Relaxed structures: Fddd BaAu2P4(111) on Pnma Sb2S3(100)

2 cells of BaAu2P4(111) on 3 of Sb2S3(100), with [1-10] along [010]; the film is strained by +4.5% and −0.2% in the plane and −0.8% along its normal. The learned potential PET-MAD placed the film on the substrate, for up to three pairs of terminations. DFT then relaxed up to 6 Å on each side of the interface, with the rest of the substrate held and the rest of the film rigid, and the same atoms of each slab alone.

The strained slab of Fddd BaAu2P4(111) alone (40 Au, 20 Ba and 80 P atoms), relaxed in r2SCAN+rVV10:
140
Lattice="-11.5166 0 0 -3.8389 -11.2201 0 0 0 38.4" pbc="T T F"
Ba -10.913 -8.759 6.535
Ba -4.808 -8.588 6.649
Au -7.461 -0.845 6.814
P -7.734 -6.453 6.926
P -13.511 -6.572 7.032
Au -9.875 -6.05 7.914
Au -4.052 -5.828 7.857
P -6.343 -5.54 8.141
P -1.337 -0.042 8.261
P -13.907 -9.685 8.438
P -8.383 -9.678 8.45
Au -1.786 -2.25 8.59
P -12.135 -6.257 8.687
P -6.332 -9.574 9.134
P -7.254 -0.564 9.102
P -11.883 -9.716 9.19
P -12.819 -4.326 9.447
P -7.044 -3.933 9.36
P -10.975 -0.201 9.425
P -5.131 -0.319 9.489
Au -9.267 -4.081 10.138
Au -3.519 -4.204 10.24
Ba -3.333 -7.569 10.882
Ba -9.316 -7.543 10.953
P -11.44 -3.728 11.021
P -5.679 -3.675 11.035
Au -6.362 -9.418 11.439
Au -12.063 -9.448 11.475
Au -15.062 -10.947 11.746
Au -9.238 -11.023 11.798
P -11.776 -5.5 12.278
P -6.018 -5.5 12.278
Ba -8.228 -1.67 12.267
Ba -2.47 -1.67 12.267
Au -8.252 -5.096 13.078
Au -2.494 -5.096 13.078
P -12.243 -8.715 13.653
P -6.484 -8.715 13.653
P -10.481 -5.088 13.995
P -4.723 -5.088 13.995
P -15.124 -10.678 14.149
P -9.366 -10.678 14.149
P -10.104 -8.581 14.187
P -4.345 -8.581 14.187
P -10.9 -2.948 14.337
P -5.141 -2.948 14.337
P -12.986 -10.531 14.682
P -7.228 -10.531 14.682
Au -7.376 -2.94 15.251
Au -1.617 -2.94 15.251
Ba -13.171 -6.371 16.073
Ba -7.413 -6.371 16.073
P -9.609 -2.536 16.058
P -3.85 -2.536 16.058
Au -10.301 -8.174 16.49
Au -4.542 -8.174 16.49
Au -13.193 -9.86 16.918
Au -7.434 -9.86 16.918
P -10.031 -4.274 17.348
P -4.273 -4.274 17.348
Ba -6.483 -0.443 17.337
Ba -0.725 -0.443 17.337
Au -12.266 -3.869 18.148
Au -6.507 -3.869 18.148
P -10.498 -7.489 18.723
P -4.739 -7.489 18.723
P -8.736 -3.861 19.065
P -2.978 -3.861 19.065
P -13.379 -9.452 19.219
P -7.621 -9.452 19.219
P -8.359 -7.355 19.258
P -2.6 -7.355 19.258
P -9.155 -1.721 19.407
P -3.396 -1.721 19.407
P -11.241 -9.305 19.752
P -5.483 -9.305 19.752
Au -11.389 -1.714 20.322
Au -5.63 -1.714 20.322
Ba -11.427 -5.144 21.143
Ba -5.668 -5.144 21.143
P -7.864 -1.309 21.128
P -2.106 -1.309 21.128
Au -8.556 -6.947 21.561
Au -2.797 -6.947 21.561
Au -11.447 -8.633 21.988
Au -5.689 -8.633 21.988
Ba -14.335 -10.436 22.407
Ba -8.577 -10.436 22.407
P -8.286 -3.047 22.418
P -2.528 -3.047 22.418
Au -10.521 -2.643 23.218
Au -4.762 -2.643 23.218
P -8.753 -6.262 23.793
P -2.994 -6.262 23.793
P -6.991 -2.635 24.135
P -1.233 -2.635 24.135
P -11.634 -8.225 24.289
P -5.876 -8.225 24.289
P -12.372 -6.128 24.328
P -6.614 -6.128 24.328
P -7.41 -0.494 24.478
P -1.651 -0.494 24.478
P -9.496 -8.078 24.822
P -3.738 -8.078 24.822
Au -9.644 -0.487 25.392
Au -3.886 -0.487 25.392
Ba -9.682 -3.917 26.213
Ba -3.923 -3.917 26.213
P -6.119 -0.082 26.198
P -0.361 -0.082 26.198
Au -12.444 -5.809 26.672
Au -6.686 -5.809 26.672
Au -9.501 -7.446 27.036
Au -3.742 -7.446 27.036
Ba -12.371 -9.271 27.546
Ba -6.613 -9.271 27.546
P -6.542 -1.84 27.506
P -0.783 -1.84 27.506
Au -8.725 -1.434 28.361
Au -2.967 -1.434 28.361
P -12.545 -5.32 28.973
P -6.787 -5.32 28.973
P -10.932 -1.522 29.177
P -5.174 -1.522 29.177
P -9.528 -7.184 29.329
P -3.769 -7.184 29.329
P -10.418 -5.13 29.41
P -4.659 -5.13 29.41
P -9.719 -10.908 30.095
P -3.96 -10.908 30.095
P -13.264 -7.081 30.098
P -7.506 -7.081 30.098
Au -11.999 -10.847 30.677
Au -6.241 -10.847 30.677
P -14.066 -10.138 31.473
P -8.307 -10.138 31.473
Au -10.365 -4.634 31.641
Au -4.607 -4.634 31.641
Ba -10.854 -8.075 31.891
Ba -5.096 -8.075 31.891
